Relaxed structures: β-Al0.75In0.5Ga0.75O3/β-Al1.25In0.25Ga0.5O3 on β-Al1.25In0.25Ga0.5O3(010)

Each layer is strained to the substrate's lattice, and an alloy is one ordered cell. In a superlattice, the layers' middles were held while the interfaces relaxed.

Bulk beta-Al0.75In0.5Ga0.75O3, strained in its (010) plane (Al0.75In0.5Ga0.75O3), relaxed in r2SCAN:
{"group": "Pm", "cell": {"a": 5.743, "b": 3.136, "c": 12.157, "beta": 103.47}, "sites": [["Al", "1a", 0.7881, 0, 0.0822], ["Al", "1b", 0.2924, 0.5, 0.1471], ["Al", "1b", 0.702, 0.5, 0.8548], ["Ga", "1a", 0.2089, 0, 0.9159], ["Ga", "1b", 0.2048, 0.5, 0.4037], ["Ga", "1b", 0.797, 0.5, 0.5965], ["In", "1a", 0.3261, 0, 0.6655], ["In", "1a", 0.6749, 0, 0.3328], ["O", "1a", 0.0987, 0, 0.1491], ["O", "1a", 0.2577, 0, 0.4858], ["O", "1a", 0.463, 0, 0.8459], ["O", "1a", 0.5456, 0, 0.1528], ["O", "1a", 0.7472, 0, 0.5138], ["O", "1a", 0.8896, 0, 0.8484], ["O", "1b", 0.099, 0.5, 0.6784], ["O", "1b", 0.2507, 0.5, 0.9956], ["O", "1b", 0.4078, 0.5, 0.3079], ["O", "1b", 0.5912, 0.5, 0.6909], ["O", "1b", 0.7524, 0.5, 0.0093], ["O", "1b", 0.9028, 0.5, 0.3237]]}

A superlattice of the two layers (29 Al, 17 Ga, 10 In and 84 O atoms), relaxed in r2SCAN:
140
Lattice="5.743 0 0 -2.8324 11.8224 0 0 0 21.4803" pbc="T T T"
O 0.139 1.736 0.045
O 2.702 1.824 0.026
In 2.962 3.97 0.043
O 2.858 6.089 0.019
O 0.149 9.854 0.018
O 2.714 10.013 0.038
Al -1.419 10.758 0.027
Al 4.287 0.96 0.051
O 0.134 6.006 0.078
O -1.238 7.981 1.369
O 1.375 8.143 1.439
Ga 2.916 7.127 1.524
O -1.376 11.723 1.508
O 4.267 0.068 1.587
Al 1.278 1.73 1.578
O 1.459 3.677 1.579
O 4.317 3.89 1.596
Ga 0.061 4.888 1.554
Al 1.58 10.059 1.568
Al 4.289 0.967 3.136
O 0.154 1.727 3.131
O 2.703 1.818 3.106
In 2.934 3.976 3.129
O 2.893 6.137 3.1
In -0.038 7.873 3.086
O 0.254 9.99 3.133
O 2.71 9.991 3.123
Ga -1.405 10.839 3.119
O 0.153 5.774 3.17
O 4.295 0.11 4.704
Al 1.263 1.738 4.704
O 1.47 3.641 4.704
O 4.268 3.827 4.704
Ga 0.033 4.773 4.704
Ga 2.888 7.052 4.704
O -1.353 8.02 4.704
O 1.438 8.168 4.704
Al 1.611 10.106 4.704
O -1.38 11.77 4.704
Al 4.294 0.972 6.272
O 0.145 1.763 6.272
O 2.7 1.807 6.272
In 2.933 3.934 6.272
O 0.104 5.743 6.272
O 2.836 6.074 6.272
In -0.012 7.867 6.272
O 0.263 10 6.272
O 2.706 10.031 6.272
Ga -1.394 10.828 6.272
O 4.289 0.095 7.834
Al 1.263 1.736 7.838
O 1.469 3.635 7.837
O 4.266 3.817 7.84
Ga 0.029 4.768 7.828
Ga 2.885 7.075 7.834
Al 1.599 10.085 7.833
O -1.38 11.764 7.847
O -1.35 8.04 7.85
O 1.42 8.165 7.853
Al 4.282 0.967 9.389
O 0.145 1.73 9.395
O 2.695 1.816 9.421
In 2.927 3.978 9.401
O 0.153 5.77 9.358
O 2.895 6.137 9.423
O 0.251 9.98 9.405
O 2.705 9.971 9.408
Ga -1.411 10.817 9.413
In -0.044 7.862 9.456
O 4.263 0.063 10.929
Al 1.275 1.725 10.936
O 1.454 3.673 10.941
O 4.316 3.876 10.922
Ga 0.055 4.877 10.965
Ga 2.909 7.127 10.992
Al 1.569 10.055 10.95
O -1.383 11.719 11.01
O 1.367 8.134 11.088
O -1.252 7.989 11.157
O 0.124 6.007 12.43
Al 4.284 0.961 12.456
O 0.135 1.736 12.462
O 2.697 1.82 12.482
In 2.958 3.964 12.467
O 2.853 6.08 12.488
Al 0.004 7.932 12.528
O 0.148 9.853 12.488
O 2.711 10.001 12.472
Al -1.424 10.747 12.48
O 4.235 0.03 13.968
Al 1.278 1.708 13.973
O 1.439 3.71 13.972
O 4.361 3.921 13.974
Ga 0.075 4.974 13.967
Ga 2.942 7.161 13.971
O -1.153 7.938 14
O 1.327 8.098 13.978
Al 1.532 10.02 13.968
O -1.391 11.668 13.986
Al 4.27 0.949 15.478
O 0.13 1.702 15.478
O 2.687 1.82 15.478
In 2.95 3.999 15.478
O 0.139 6.031 15.478
O 2.886 6.129 15.478
Al -0.002 7.916 15.478
O 0.145 9.826 15.478
O 2.713 9.941 15.478
Al -1.433 10.726 15.478
O 4.229 0.013 16.978
Al 1.278 1.703 16.978
O 1.436 3.707 16.978
O 4.358 3.91 16.978
Ga 0.069 4.969 16.978
Ga 2.942 7.178 16.978
O -1.152 7.953 16.978
O 1.323 8.097 16.978
Al 1.529 9.999 16.978
O -1.391 11.657 16.978
Al 4.274 0.949 18.491
O 0.135 1.705 18.491
O 2.694 1.826 18.487
In 2.956 3.998 18.493
O 0.147 6.027 18.493
O 2.886 6.132 18.485
Al -0.001 7.917 18.476
O 0.142 9.827 18.493
O 2.71 9.955 18.496
Al -1.433 10.739 18.491
O 4.236 0.036 20.01
Al 1.278 1.714 20.005
O 1.445 3.712 20.008
O 4.36 3.935 20.008
Ga 0.081 4.981 20.012
Ga 2.947 7.158 20.002
O -1.143 7.929 19.976
O 1.335 8.103 20.002
Al 1.535 10.023 20.011
O -1.388 11.674 19.993
Al 0.008 7.934 21.459
